Relaxed surfaces of BaMnSb2 (I4/mmm)

Miller indices refer to the conventional cell with roughly a = 4.5 Å, c = 24.5 Å. A slab's termination, or an adsorbate's site, needn't be the most stable one. Unless it was free, the lattice is the bulk crystal's, which may come from another functional.

A (105) slab (16 Ba, 16 Mn and 32 Sb atoms), relaxed in r2SCAN with the first 26 atoms held:
64
Lattice="4.4744 0 0 0 33.3734 0 0 0 29.0808" pbc="T T F"
Sb 0 9.574 12.619
Sb 2.237 26.261 12.619
Ba 0 16.306 12.67
Ba 2.237 32.993 12.67
Sb 2.237 3.189 12.88
Sb 0 19.876 12.88
Ba 2.237 6.759 13.091
Sb 2.237 13.491 13.142
Ba 0 23.446 13.091
Sb 0 30.177 13.142
Mn 2.237 10.783 13.71
Mn 0 27.469 13.71
Sb 0 1.69 14.54
Sb 2.237 18.376 14.54
Mn 0 9.283 15.37
Mn 2.237 25.97 15.37
Sb 0 6.575 15.939
Sb 2.237 23.262 15.939
Ba 0 13.306 15.99
Ba 2.237 29.993 15.99
Sb 2.237 0.19 16.2
Sb 0 16.877 16.2
Ba 2.237 3.76 16.411
Ba 0 20.447 16.411
Sb 2.237 10.491 16.462
Sb 0 27.178 16.462
Sb 0 7.267 7.976
Mn 0 15.237 9.063
Mn 2.237 31.872 9.05
Sb 0 12.578 9.271
Sb 2.237 29.189 9.269
Ba 2.237 2.715 9.42
Ba 0 19.376 9.454
Sb 0 22.935 9.466
Sb 2.237 6.342 9.571
Ba 2.237 9.817 9.703
Sb 2.237 16.593 9.697
Sb 0 33.219 9.676
Ba 0 26.569 9.917
Mn 2.237 13.814 10.345
Mn 0 30.468 10.339
Sb 2.237 21.704 10.941
Sb 0 4.494 11.411
Mn 0 12.304 12.025
Mn 2.237 29.001 12.037
Mn 0 24.438 17.045
Mn 2.237 7.762 17.056
Sb 2.237 15.572 17.671
Sb 0 31.736 18.14
Mn 0 6.253 18.736
Mn 2.237 22.972 18.743
Ba 2.237 26.871 19.164
Sb 0 3.474 19.385
Ba 0 10.251 19.38
Sb 2.237 20.221 19.405
Sb 0 13.721 19.504
Ba 2.237 0.69 19.627
Sb 2.237 30.505 19.616
Ba 0 17.348 19.662
Sb 2.237 7.489 19.811
Sb 0 24.251 19.813
Mn 2.237 4.83 20.018
Mn 0 21.568 20.03
Sb 2.237 12.807 21.107

A (105) slab (16 Ba, 16 Mn and 32 Sb atoms), relaxed in r2SCAN with the first 28 atoms held:
64
Lattice="4.4744 0 0 0 33.3734 0 0 0 28.2507" pbc="T T F"
Mn 2.237 4.594 12.05
Mn 0 21.281 12.05
Sb 2.237 1.886 12.619
Sb 0 18.573 12.619
Ba 2.237 8.617 12.67
Ba 0 25.304 12.67
Sb 2.237 12.188 12.88
Sb 0 28.874 12.88
Sb 0 5.802 13.142
Ba 2.237 15.758 13.091
Sb 2.237 22.489 13.142
Ba 0 32.444 13.091
Mn 0 3.094 13.71
Mn 2.237 19.781 13.71
Sb 0 10.688 14.54
Sb 2.237 27.375 14.54
Mn 2.237 1.595 15.37
Mn 0 18.281 15.37
Sb 0 15.573 15.939
Sb 2.237 32.26 15.939
Ba 2.237 5.618 15.99
Ba 0 22.305 15.99
Sb 2.237 9.188 16.2
Sb 0 25.875 16.2
Ba 2.237 12.758 16.411
Ba 0 29.445 16.411
Sb 0 2.803 16.462
Sb 2.237 19.49 16.462
Sb 0 16.249 7.971
Sb 2.237 32.935 7.971
Mn 2.237 7.558 9.066
Mn 0 24.245 9.066
Sb 2.237 4.894 9.295
Sb 0 21.58 9.295
Ba 2.237 11.722 9.412
Ba 0 28.409 9.412
Sb 2.237 15.375 9.604
Sb 0 32.062 9.604
Ba 0 2.131 9.657
Sb 0 8.913 9.705
Ba 2.237 18.818 9.657
Sb 2.237 25.599 9.705
Mn 0 6.139 10.345
Mn 2.237 22.826 10.345
Sb 0 13.504 11.423
Sb 2.237 30.191 11.423
Mn 0 0.07 17.046
Mn 2.237 16.757 17.046
Sb 0 7.361 18.151
Sb 2.237 24.048 18.151
Mn 0 15.294 18.741
Mn 2.237 31.981 18.741
Ba 2.237 2.51 19.152
Ba 0 19.197 19.152
Sb 0 12.544 19.423
Sb 2.237 29.231 19.423
Sb 2.237 6.153 19.65
Ba 2.237 9.68 19.612
Sb 0 22.84 19.65
Ba 0 26.366 19.612
Sb 2.237 16.573 19.82
Sb 0 33.259 19.82
Mn 2.237 13.894 20.044
Mn 0 30.581 20.044

A (103) slab (12 Ba, 12 Mn and 24 Sb atoms), relaxed in r2SCAN with the first 16 atoms held:
48
Lattice="4.4744 0 0 0 28.1684 0 0 0 26.9639" pbc="T T F"
Sb 2.237 8.754 11.834
Sb 0 22.838 11.834
Ba 2.237 5.235 12.471
Ba 0 19.319 12.471
Mn 2.237 1.179 12.817
Mn 0 15.263 12.817
Sb 0 2.61 13.593
Sb 2.237 16.694 13.593
Sb 0 7.688 13.801
Sb 2.237 21.772 13.801
Sb 0 12.765 14.008
Sb 2.237 26.849 14.008
Mn 0 0.112 14.784
Mn 2.237 14.197 14.784
Ba 2.237 10.141 15.13
Ba 0 24.225 15.13
Sb 2.237 10.699 7.891
Sb 0 24.783 7.891
Ba 2.237 7.287 8.59
Ba 0 21.371 8.59
Mn 2.237 3.298 9.231
Mn 0 17.382 9.231
Sb 0 4.747 9.544
Sb 2.237 18.831 9.544
Sb 0 9.849 9.566
Sb 2.237 23.933 9.566
Sb 2.237 0.79 10.081
Sb 0 14.874 10.081
Mn 0 2.232 10.818
Mn 2.237 16.316 10.818
Ba 2.237 12.333 11.059
Ba 0 26.417 11.059
Sb 2.237 6.487 15.976
Sb 0 20.571 15.976
Ba 2.237 2.975 16.421
Ba 0 17.059 16.421
Mn 0 13.126 16.773
Mn 2.237 27.21 16.773
Sb 0 0.483 17.553
Sb 2.237 14.567 17.553
Sb 0 5.597 17.727
Sb 2.237 19.681 17.727
Sb 0 10.601 18.114
Sb 2.237 24.685 18.114
Mn 2.237 12.06 18.388
Mn 0 26.144 18.388
Ba 2.237 8.07 18.941
Ba 0 22.154 18.941

A (101) slab (12 Ba, 12 Mn and 24 Sb atoms), relaxed in r2SCAN with the first 16 atoms held:
48
Lattice="4.4744 0 0 0 25.1654 0 0 0 28.1981" pbc="T T F"
Sb 2.237 11.389 12.303
Sb 0 23.972 12.303
Sb 2.237 3.297 13.114
Sb 0 15.879 13.114
Mn 0 4.899 13.404
Mn 2.237 17.482 13.404
Ba 2.237 8.246 14.009
Ba 0 20.829 14.009
Sb 0 10.992 14.505
Sb 2.237 23.574 14.505
Ba 0 1.155 15.001
Ba 2.237 13.737 15.001
Mn 2.237 4.501 15.605
Mn 0 17.084 15.605
Sb 0 6.104 15.895
Sb 2.237 18.687 15.895
Sb 2.237 11.963 7.941
Sb 0 24.546 7.941
Sb 2.237 4.272 8.674
Sb 0 16.855 8.674
Mn 0 5.467 9.365
Mn 2.237 18.049 9.365
Ba 2.237 8.889 9.558
Ba 0 21.472 9.558
Sb 0 11.626 9.796
Sb 2.237 24.209 9.796
Ba 0 1.945 10.361
Ba 2.237 14.528 10.361
Mn 2.237 5.347 11.213
Mn 0 17.93 11.213
Sb 0 7.003 11.587
Sb 2.237 19.585 11.587
Sb 2.237 10.606 17.005
Sb 0 23.188 17.005
Sb 2.237 2.418 17.485
Sb 0 15.001 17.485
Mn 0 4.091 17.834
Mn 2.237 16.674 17.834
Ba 2.237 7.421 18.546
Ba 0 20.004 18.546
Sb 0 10.326 18.948
Sb 2.237 22.909 18.948
Ba 0 0.488 19.384
Ba 2.237 13.071 19.384
Mn 2.237 3.964 19.704
Mn 0 16.546 19.704
Sb 0 5.191 20.371
Sb 2.237 17.774 20.371

A (001) slab (8 Ba, 8 Mn and 16 Sb atoms, net moment 0.7 μB), relaxed in r2SCAN with the first 24 atoms held:
32
Lattice="4.4744 0 0 0 8.9488 0 0 0 40.5644" pbc="T T F"
Sb 2.237 2.237 12.463
Sb 2.237 6.712 12.463
Mn 2.237 0 14.091
Mn 0 2.237 14.091
Mn 2.237 4.474 14.091
Mn 0 6.712 14.091
Sb 0 0 15.72
Sb 0 4.474 15.72
Ba 2.237 2.237 17.492
Ba 2.237 6.712 17.492
Sb 2.237 0 20.282
Sb 0 2.237 20.282
Sb 2.237 4.474 20.282
Sb 0 6.712 20.282
Ba 2.237 2.237 23.072
Ba 2.237 6.712 23.072
Sb 0 0 24.845
Sb 0 4.474 24.845
Mn 2.237 0 26.473
Mn 0 2.237 26.473
Mn 2.237 4.474 26.473
Mn 0 6.712 26.473
Sb 2.237 2.237 28.102
Sb 2.237 6.712 28.102
Sb 2.237 8.376 7.956
Sb 0 6.592 8.129
Ba 0 8.894 10.781
Ba 0 4.521 10.924
Ba 0 0.046 29.641
Ba 0 4.419 29.783
Sb 0 2.118 32.435
Sb 2.237 3.901 32.608
